Relaxed point defects in TaPd2 (Immm)

Each is one defect in a periodic cell, named by the atoms that it adds and removes. Nearby atoms may have rearranged, and its site needn't be the most stable one. Unless it was free, the lattice is the bulk crystal's, which may come from another functional.

One Pd vacancy (Pd31Ta16), relaxed in r2SCAN:
47
Lattice="-5.7631 7.6606 0 -5.7631 -7.6606 0 5.7631 0 8.4474" pbc="T T T"
Ta -5.763 -3.832 0.004
Ta -2.882 -3.83 0.01
Ta -5.763 3.832 0.004
Ta -2.882 3.83 0.01
Pd -4.354 -5.816 1.419
Pd -7.207 -1.913 1.39
Pd -4.319 -1.913 1.39
Pd -1.41 -1.845 1.419
Pd -1.41 1.845 1.419
Pd -7.207 1.913 1.39
Pd -4.319 1.913 1.39
Pd -4.354 5.816 1.419
Pd -5.763 -3.84 2.81
Pd -2.882 -3.83 2.807
Pd -8.652 0 2.833
Pd -5.763 0 2.831
Pd -2.875 0 2.833
Pd -5.763 3.84 2.81
Pd -2.882 3.83 2.807
Ta -4.327 -5.771 4.187
Ta -1.443 -5.741 4.219
Ta -4.32 -1.92 4.219
Ta -1.436 -1.89 4.187
Ta -4.32 1.92 4.219
Ta -1.436 1.89 4.187
Ta -1.443 5.741 4.219
Ta -4.327 5.771 4.187
Pd 0 0 5.529
Pd -2.882 -3.83 5.594
Pd 0 -3.818 5.595
Pd -5.763 0 5.629
Pd -2.879 0 5.606
Pd 2.879 0 5.606
Pd -2.882 3.83 5.594
Pd 0 3.818 5.595
Pd -1.438 -1.914 7.044
Pd 1.438 -1.914 7.044
Pd -1.438 1.914 7.044
Pd 1.438 1.914 7.044
Pd -1.442 -5.737 7.053
Pd -4.321 -1.923 7.053
Pd -4.321 1.923 7.053
Pd -1.442 5.737 7.053
Ta -5.763 0 8.415
Ta -2.873 0 8.44
Ta 0 0 8.436
Ta 2.873 0 8.44
